Relaxed surfaces of Ga5As3Te3 (Pc)

Miller indices refer to the conventional cell with roughly a = 10.1 Å, b = 8.2 Å, c = 7.1 Å, beta = 90.0°. A slab's termination, or an adsorbate's site, needn't be the most stable one. Unless it was free, the lattice is the bulk crystal's, which may come from another functional.

A (010) slab (12 As, 20 Ga and 12 Te atoms), relaxed in r2SCAN+rVV10:
44
Lattice="7.0313 0 0 -0.0501 9.9971 0 0 0 28.6912" pbc="T T F"
Te 4.747 0.853 6.959
Te 6.947 7.493 7.047
As 2.224 4.107 7.061
Ga 4.344 3.244 7.748
Ga 2.103 6.383 7.735
Te 1.04 0.771 8.9
Ga 3.569 0.051 9.118
Ga 1.224 3.402 9.228
As 5.898 4.221 9.34
Ga 5.863 6.687 9.261
As 3.551 7.56 9.279
Ga 2.309 6.666 11.239
Ga 0.078 0.047 11.255
Ga 4.698 3.43 11.338
As 2.345 4.214 11.282
As 0.003 7.539 11.259
Te 4.577 0.78 11.449
Ga 5.92 6.577 13.232
Ga 1.17 3.355 13.278
Te 3.529 7.709 13.344
Te 1.312 0.791 13.37
As 5.868 4.159 13.369
Te 4.828 0.791 15.321
As 2.352 4.159 15.323
Te 0.013 7.709 15.347
Ga 4.686 3.355 15.413
Ga 2.404 6.577 15.459
Te 1.061 0.78 17.242
Ga 3.594 0.047 17.436
Ga 1.182 3.43 17.353
As 5.86 4.214 17.409
As 3.518 7.539 17.432
Ga 5.824 6.666 17.452
As 2.382 4.221 19.351
Ga 2.348 6.687 19.43
As 0.035 7.56 19.412
Ga 4.74 3.402 19.464
Ga 0.053 0.051 19.573
Te 4.556 0.771 19.791
Ga 0.829 3.244 20.944
Ga 5.619 6.383 20.956
As 5.739 4.107 21.63
Te 3.432 7.493 21.645
Te 1.231 0.853 21.732

A (100) slab (12 As, 20 Ga and 12 Te atoms), relaxed in r2SCAN+rVV10 with the first 18 atoms held:
44
Lattice="7.0313 0 0 0 8.1398 0 0 0 31.8894" pbc="T T F"
Ga 1.148 3.064 11.401
Ga 4.663 5.076 11.401
Ga 4.649 1.045 11.471
Ga 1.133 7.095 11.471
Te 4.821 0.924 14.03
Te 1.029 2.808 14.034
Te 4.544 5.332 14.034
Te 1.305 7.216 14.03
Ga 3.552 3.012 14.762
Ga 0.037 5.128 14.762
Te 0.012 1.02 17.127
Te 3.528 7.12 17.127
As 3.526 3.066 17.271
As 0.011 5.074 17.271
Ga 2.409 1.103 18.249
Ga 5.82 3.136 18.171
Ga 2.304 5.003 18.171
Ga 5.924 7.037 18.249
Te 7.004 1.047 7.174
As 3.491 3.08 7.159
As 7.006 5.06 7.159
Te 3.488 7.092 7.174
Ga 2.43 1.175 8.219
Ga 5.726 3.223 8.157
Ga 2.21 4.917 8.157
Ga 5.945 6.965 8.219
As 5.829 3.054 10.639
As 2.313 5.085 10.639
As 2.308 1.003 10.677
As 5.823 7.136 10.677
As 5.833 3.069 20.649
As 2.318 5.071 20.649
As 2.388 1.013 20.677
As 5.904 7.126 20.677
Ga 1.154 3.018 21.375
Ga 4.67 5.122 21.375
Ga 4.733 1.014 21.465
Ga 1.217 7.126 21.465
Ga 3.606 3.063 23.864
Ga 0.09 5.077 23.864
Te 4.894 0.914 24.085
Te 1.04 2.676 24.094
Te 4.556 5.464 24.094
Te 1.379 7.226 24.085

A (011) slab (12 As, 20 Ga and 12 Te atoms), relaxed in r2SCAN+rVV10 with the first 16 atoms held:
44
Lattice="9.9972 0 0 0.0352 10.7561 0 0 0 24.6209" pbc="T T F"
Ga 6.689 8.419 10.676
Te 9.249 8.614 10.718
As 2.486 6.137 11.126
Ga 9.974 6.203 11.12
As 5.821 3.837 11.55
Ga 3.38 3.869 11.464
Ga 6.671 1.542 11.971
Te 9.231 1.555 12.17
Te 2.359 9.985 12.451
Ga 3.398 7.58 12.904
As 5.838 7.669 12.886
Ga 6.618 5.378 13.323
Te 9.251 5.098 13.39
Te 2.342 3.07 13.778
As 5.874 0.758 14.208
Ga 3.458 0.728 14.314
Te 2.457 5.485 7.072
As 5.905 3.238 7.463
Te 9.19 0.694 7.852
Ga 3.62 3.489 8.05
Te 2.472 9.268 8.279
Ga 6.806 1.289 8.492
As 5.943 7.056 8.806
Ga 3.534 6.987 8.946
Te 9.223 4.726 9.095
Ga 6.559 4.773 9.33
As 2.459 2.279 9.833
Ga 9.951 2.274 9.753
Ga 3.394 0.015 10.074
As 5.852 10.738 10.307
Te 9.244 9.282 14.266
Ga 6.595 9.165 14.694
Ga 3.631 4.809 15.145
As 2.497 6.926 15.181
Ga 9.987 6.897 15.153
Ga 6.983 2.319 15.644
As 5.961 4.585 15.66
Ga 0.27 0.006 16.106
Ga 3.611 8.722 16.352
As 2.64 0.162 16.613
Ga 6.861 6.536 16.832
Te 9.156 2.2 16.905
As 5.918 8.707 17.044
Te 9.274 6.306 17.58

A (201) slab (18 As, 30 Ga and 18 Te atoms), relaxed in r2SCAN+rVV10 with the first 22 atoms held:
66
Lattice="8.1398 0 0 0 17.2132 0 0 0 24.7408" pbc="T T F"
Te 1.02 7.064 11.214
Te 5.332 1.578 11.328
Ga 3.012 2.808 11.345
As 5.074 7.149 11.33
As 5.083 12.9 11.33
Ga 3.064 14.303 11.295
Ga 7.095 14.356 11.344
Ga 3.136 8.667 11.353
As 1.011 12.931 11.373
Te 0.924 1.351 11.485
Ga 7.037 8.627 11.477
Te 7.12 4.202 13.255
Ga 5.076 11.441 13.337
As 3.066 4.287 13.372
Ga 5.003 5.805 13.395
As 3.057 10.038 13.372
As 7.129 10.069 13.415
Ga 1.045 11.494 13.386
Te 2.808 15.929 13.369
Ga 5.128 17.16 13.386
Ga 1.103 5.765 13.519
Te 7.216 15.702 13.527
Te 0.832 8.647 6.04
Te 5.061 7.266 7.021
As 0.994 1.206 7.085
As 5.123 1.178 7.081
Te 1.034 12.727 7.085
As 5.104 12.664 7.114
Ga 2.858 8.489 7.308
Ga 3.072 2.307 7.713
Ga 7.104 2.439 7.79
Ga 3.239 13.997 7.8
Ga 6.971 13.996 7.824
Te 7.403 4.579 9.063
Te 7.11 9.818 9.099
Ga 1.039 0.059 9.236
Te 2.911 4.437 9.224
Ga 5.163 5.845 9.162
Ga 5.085 17.178 9.206
As 3.058 10.004 9.314
Ga 5.03 11.468 9.335
As 3.049 15.797 9.347
As 7.143 15.813 9.356
Ga 1.061 11.387 9.483
Te 0.984 1.412 15.23
As 5.063 7.254 15.349
As 5.071 1.49 15.37
As 1.012 7.249 15.43
Ga 7.108 8.64 15.424
Ga 3.032 8.664 15.432
Ga 3.114 3.001 15.489
Te 5.363 12.97 15.511
Ga 3.036 14.281 15.465
Ga 7.024 2.985 15.641
Te 0.955 12.819 15.603
Ga 1.007 5.39 16.982
Ga 5.069 5.466 16.969
Ga 4.98 16.94 17.011
Ga 5.004 10.899 17.087
Ga 1.098 16.804 17.072
As 3.062 4.233 17.616
As 3.09 15.573 17.62
As 7.083 4.292 17.708
Te 7.217 9.846 17.71
Te 2.851 9.804 17.756
Te 7.072 15.976 18.133
